Relaxed structures from a DFT study of AlCpCl2 adsorbed on Al/Ni-terminated NiAl(110)

They can include metastable forms and reference structures, such as a clean host or a free molecule. Learned potentials proposed many of the starting structures, and made any amorphous part.

A slab (Al33C5Cl2H5Ni32), relaxed in rev-vdW-DF2 with the first 32 atoms held:
77
Lattice="9.9787 0 0 -3.3262 9.408 0 0 0 25" pbc="T T F"
Ni 0 0 6
Al 2.495 0 6
Ni 4.989 0 6
Al 7.484 0 6
Al -0.832 2.352 6
Ni 1.663 2.352 6
Al 4.158 2.352 6
Ni 6.652 2.352 6
Ni -1.663 4.704 6
Al 0.832 4.704 6
Ni 3.326 4.704 6
Al 5.821 4.704 6
Al -2.495 7.056 6
Ni 0 7.056 6
Al 2.495 7.056 6
Ni 4.989 7.056 6
Al 0.832 1.176 8.037
Ni 3.326 1.176 8.037
Al 5.821 1.176 8.037
Ni 8.316 1.176 8.037
Ni 0 3.528 8.037
Al 2.495 3.528 8.037
Ni 4.989 3.528 8.037
Al 7.484 3.528 8.037
Al -0.832 5.88 8.037
Ni 1.663 5.88 8.037
Al 4.158 5.88 8.037
Ni 6.653 5.88 8.037
Ni -1.663 8.232 8.037
Al 0.832 8.232 8.037
Ni 3.326 8.232 8.037
Al 5.821 8.232 8.037
Al 7.484 0.003 10.037
Al -0.82 2.351 10.042
Ni -1.641 4.717 10.023
Al 0.837 4.682 10.013
Ni 0.007 7.022 10.015
Al -2.495 7.058 10.034
Al 2.502 7.054 10.04
Ni 4.999 7.063 10.018
Ni 6.651 9.395 10.012
Ni 4.963 0.017 10.08
Ni 1.705 2.344 10.096
Al 4.172 2.35 10.133
Ni 6.633 2.378 10.077
Ni 3.329 4.676 10.091
Al 5.817 4.702 10.084
Al -0.827 9.403 10.081
Ni 8.324 1.169 11.954
Ni 0.026 3.556 11.968
Ni 1.612 5.829 11.959
Ni 6.686 5.926 11.972
Ni -1.701 8.191 11.969
Ni 3.34 8.239 11.953
Al 0.791 1.144 12.097
Al 5.869 1.147 12.104
Al 7.561 3.556 12.095
Al 4.167 5.919 12.097
Al 0.828 8.156 12.095
Ni 3.304 1.091 12.159
Al 2.517 3.514 12.159
Ni 5.102 3.56 12.177
Al -0.846 5.907 12.162
Al 5.814 8.238 12.191
C 4.279 1.294 14.051
C 2.935 1.796 14.111
C 5.204 2.462 14.051
C 4.413 3.658 14.145
Al 1.387 4.897 14.145
C 2.972 3.285 14.315
H 4.572 0.344 14.505
H 6.201 2.392 14.495
H 2.131 1.213 14.564
H 4.799 4.563 14.616
Cl -0.246 3.923 15.198
H 2.607 3.527 15.335
Cl 2.321 6.313 15.494

A slab (Al33C5Cl2H5Ni32), relaxed in rev-vdW-DF2 with the first 32 atoms held:
77
Lattice="9.9787 0 0 -3.3262 9.408 0 0 0 25" pbc="T T F"
Ni 0 0 6
Al 2.495 0 6
Ni 4.989 0 6
Al 7.484 0 6
Al -0.832 2.352 6
Ni 1.663 2.352 6
Al 4.158 2.352 6
Ni 6.652 2.352 6
Ni -1.663 4.704 6
Al 0.832 4.704 6
Ni 3.326 4.704 6
Al 5.821 4.704 6
Al -2.495 7.056 6
Ni 0 7.056 6
Al 2.495 7.056 6
Ni 4.989 7.056 6
Al 0.832 1.176 8.037
Ni 3.326 1.176 8.037
Al 5.821 1.176 8.037
Ni 8.316 1.176 8.037
Ni 0 3.528 8.037
Al 2.495 3.528 8.037
Ni 4.989 3.528 8.037
Al 7.484 3.528 8.037
Al -0.832 5.88 8.037
Ni 1.663 5.88 8.037
Al 4.158 5.88 8.037
Ni 6.653 5.88 8.037
Ni -1.663 8.232 8.037
Al 0.832 8.232 8.037
Ni 3.326 8.232 8.037
Al 5.821 8.232 8.037
Al 2.5 0.004 10.04
Al 4.156 2.346 10.039
Al -0.83 2.362 10.042
Ni 1.661 2.354 10.006
Ni 6.651 2.353 10.03
Al 0.823 4.699 10.042
Al 5.819 4.707 10.049
Ni 8.312 4.707 10.025
Ni -0.001 7.059 10.032
Al 7.481 7.057 10.047
Al 7.49 0.011 10.052
Ni 3.329 4.717 10.063
Al 2.487 7.046 10.051
Ni 4.975 7.067 10.095
Ni 1.679 9.395 10.065
Ni 6.641 9.401 10.062
Ni 4.986 3.503 11.947
Ni -1.643 8.242 11.946
Ni 3.34 1.168 11.955
Ni 8.334 1.218 11.954
Ni -0.009 3.534 11.974
Ni 1.631 5.85 11.955
Ni 6.65 5.885 11.951
Ni 3.313 8.239 11.981
Al 0.849 1.198 12.129
Al 2.48 3.505 12.129
Al 5.835 1.169 12.206
Al 7.475 3.541 12.165
Al -0.845 5.883 12.165
Al 0.842 8.222 12.213
Al 4.157 5.848 12.265
Al 5.85 8.246 12.266
Al 3.598 8.036 14.266
Cl 3.845 5.798 14.746
H 4.25 2.111 14.849
Cl 5.78 8.574 14.752
H -0.607 9.293 14.835
C 4.583 1.113 15.127
C 0.443 9.336 15.117
C 5.845 0.782 15.593
C 1.201 8.271 15.578
H 0.862 7.247 15.726
H 6.679 1.464 15.753
C 2.548 8.755 15.856
H 3.155 8.332 16.667

A slab (Al33C5Cl2H5Ni32), relaxed in rev-vdW-DF2 with the first 32 atoms held:
77
Lattice="9.9787 0 0 -3.3262 9.408 0 0 0 25" pbc="T T F"
Ni 0 0 6
Al 2.495 0 6
Ni 4.989 0 6
Al 7.484 0 6
Al -0.832 2.352 6
Ni 1.663 2.352 6
Al 4.158 2.352 6
Ni 6.652 2.352 6
Ni -1.663 4.704 6
Al 0.832 4.704 6
Ni 3.326 4.704 6
Al 5.821 4.704 6
Al -2.495 7.056 6
Ni 0 7.056 6
Al 2.495 7.056 6
Ni 4.989 7.056 6
Al 0.832 1.176 8.037
Ni 3.326 1.176 8.037
Al 5.821 1.176 8.037
Ni 8.316 1.176 8.037
Ni 0 3.528 8.037
Al 2.495 3.528 8.037
Ni 4.989 3.528 8.037
Al 7.484 3.528 8.037
Al -0.832 5.88 8.037
Ni 1.663 5.88 8.037
Al 4.158 5.88 8.037
Ni 6.653 5.88 8.037
Ni -1.663 8.232 8.037
Al 0.832 8.232 8.037
Ni 3.326 8.232 8.037
Al 5.821 8.232 8.037
Al 2.496 0.01 10.043
Ni 4.987 0.001 10.006
Ni 9.976 0 10.033
Al 4.149 2.347 10.042
Ni 1.659 2.355 10.024
Al 9.145 2.355 10.046
Al 0.829 4.705 10.049
Ni 3.325 4.705 10.029
Al 2.5 7.06 10.039
Al 4.155 9.402 10.041
Ni 6.655 2.366 10.062
Al 5.813 4.695 10.052
Ni 8.301 4.715 10.095
Ni -0.011 7.049 10.062
Ni 5.007 7.046 10.065
Al -2.488 7.067 10.05
Ni 8.314 1.155 11.946
Ni 1.687 5.892 11.947
Ni 3.318 1.182 11.974
Ni -0.006 3.528 11.951
Ni 4.956 3.496 11.954
Ni 6.643 5.893 11.981
Ni 3.338 8.222 11.955
Ni -1.646 8.272 11.955
Al 5.807 1.152 12.129
Al 0.848 8.254 12.13
Al 0.825 1.188 12.165
Al 2.48 3.532 12.165
Al 4.17 5.869 12.203
Al 5.834 8.227 12.216
Al 7.48 3.498 12.265
Al -0.8 5.891 12.265
Al 6.934 5.697 14.267
Cl -0.848 6.19 14.746
Cl 7.134 3.46 14.753
H 2.806 7.215 14.837
H 4.487 9.329 14.836
C 3.856 7.186 15.122
C 4.752 8.311 15.115
C 4.54 6.075 15.587
C 5.989 7.896 15.582
H 4.131 5.078 15.745
H 6.869 8.52 15.732
C 5.919 6.467 15.856
H 6.5 6.008 16.667

A slab (Al33C5Cl2H5Ni32), relaxed in rev-vdW-DF2 with the first 32 atoms held:
77
Lattice="9.9787 0 0 -3.3262 9.408 0 0 0 25" pbc="T T F"
Ni 0 0 6
Al 2.495 0 6
Ni 4.989 0 6
Al 7.484 0 6
Al -0.832 2.352 6
Ni 1.663 2.352 6
Al 4.158 2.352 6
Ni 6.652 2.352 6
Ni -1.663 4.704 6
Al 0.832 4.704 6
Ni 3.326 4.704 6
Al 5.821 4.704 6
Al -2.495 7.056 6
Ni 0 7.056 6
Al 2.495 7.056 6
Ni 4.989 7.056 6
Al 0.832 1.176 8.037
Ni 3.326 1.176 8.037
Al 5.821 1.176 8.037
Ni 8.316 1.176 8.037
Ni 0 3.528 8.037
Al 2.495 3.528 8.037
Ni 4.989 3.528 8.037
Al 7.484 3.528 8.037
Al -0.832 5.88 8.037
Ni 1.663 5.88 8.037
Al 4.158 5.88 8.037
Ni 6.653 5.88 8.037
Ni -1.663 8.232 8.037
Al 0.832 8.232 8.037
Ni 3.326 8.232 8.037
Al 5.821 8.232 8.037
Ni 1.666 2.342 10.013
Al -0.827 2.357 10.037
Ni 3.326 4.708 10.036
Al 5.818 4.711 10.039
Ni 8.308 4.703 10.01
Al 2.483 7.04 10.048
Ni 0.006 7.059 10.04
Al -0.824 9.407 10.041
Al 7.489 0.009 10.051
Al 4.158 2.348 10.055
Ni 6.643 2.345 10.064
Al 0.831 4.701 10.052
Ni 4.979 7.078 10.069
Al 7.482 7.056 10.053
Ni 1.684 9.403 10.068
Ni 6.65 9.397 10.059
Ni 8.336 1.201 11.942
Ni 3.329 1.156 11.963
Ni -0.004 3.518 11.964
Ni 4.994 3.55 11.958
Ni 1.647 5.847 11.985
Ni 6.639 5.877 11.961
Ni -1.643 8.24 11.958
Ni 3.325 8.233 11.972
Al 2.501 3.501 12.127
Al 7.495 3.552 12.149
Al -0.853 5.873 12.123
Al 0.85 1.188 12.152
Al 4.149 5.886 12.175
Al 0.844 8.223 12.197
Al 5.813 1.198 12.286
Al 5.844 8.23 12.291
Al 3.519 8.527 14.26
Cl 6.176 1.253 14.77
Cl 5.749 8.49 14.787
H 1.879 4.379 14.892
H -0.198 6.094 14.911
C 1.941 5.436 15.143
C 0.835 6.349 15.149
C 3.074 6.106 15.574
C 1.277 7.588 15.581
H 4.065 5.68 15.725
H 0.67 8.477 15.742
C 2.712 7.495 15.824
H 3.188 8.068 16.631

A slab (Al33C5Cl2H5Ni32), relaxed in rev-vdW-DF2 with the first 32 atoms held:
77
Lattice="9.9787 0 0 -3.3262 9.408 0 0 0 25" pbc="T T F"
Ni 0 0 6
Al 2.495 0 6
Ni 4.989 0 6
Al 7.484 0 6
Al -0.832 2.352 6
Ni 1.663 2.352 6
Al 4.158 2.352 6
Ni 6.652 2.352 6
Ni -1.663 4.704 6
Al 0.832 4.704 6
Ni 3.326 4.704 6
Al 5.821 4.704 6
Al -2.495 7.056 6
Ni 0 7.056 6
Al 2.495 7.056 6
Ni 4.989 7.056 6
Al 0.832 1.176 8.037
Ni 3.326 1.176 8.037
Al 5.821 1.176 8.037
Ni 8.316 1.176 8.037
Ni 0 3.528 8.037
Al 2.495 3.528 8.037
Ni 4.989 3.528 8.037
Al 7.484 3.528 8.037
Al -0.832 5.88 8.037
Ni 1.663 5.88 8.037
Al 4.158 5.88 8.037
Ni 6.653 5.88 8.037
Ni -1.663 8.232 8.037
Al 0.832 8.232 8.037
Ni 3.326 8.232 8.037
Al 5.821 8.232 8.037
Ni 4.987 0.008 10.011
Al 4.15 2.353 10.04
Al 0.843 4.72 10.048
Ni 3.322 4.702 10.037
Al -2.491 7.05 10.04
Ni -0.001 7.05 10.04
Ni 4.998 7.057 10.013
Al 4.154 9.403 10.037
Ni 0.01 0.006 10.06
Al 2.494 0.003 10.053
Al 9.141 2.344 10.051
Ni 1.639 2.355 10.069
Ni 6.655 2.363 10.063
Ni -1.652 4.686 10.069
Al 5.824 4.705 10.055
Al 2.497 7.058 10.052
Ni 8.297 1.149 11.941
Ni 3.324 1.191 11.962
Ni -0.002 3.529 11.972
Ni 4.969 3.517 11.958
Ni 1.687 5.907 11.985
Ni 6.671 5.885 11.963
Ni -1.665 8.211 11.958
Ni 3.334 8.24 11.963
Al 5.801 1.159 12.149
Al 4.184 5.883 12.127
Al 0.83 8.255 12.123
Al 2.485 3.535 12.178
Al -0.82 5.873 12.194
Al 5.814 8.21 12.152
Al 0.84 1.155 12.291
Al 7.459 3.529 12.286
Al -0.214 3.247 14.26
Cl 0.549 1.149 14.783
Cl 7.529 3.183 14.77
H 3.199 6.11 14.904
H 0.919 7.543 14.913
C 2.213 5.719 15.151
C 1 6.483 15.152
C 1.931 4.434 15.582
C -0.039 5.674 15.581
H 2.647 3.627 15.737
H -1.075 5.972 15.738
C 0.498 4.342 15.828
H 0.1 3.711 16.633
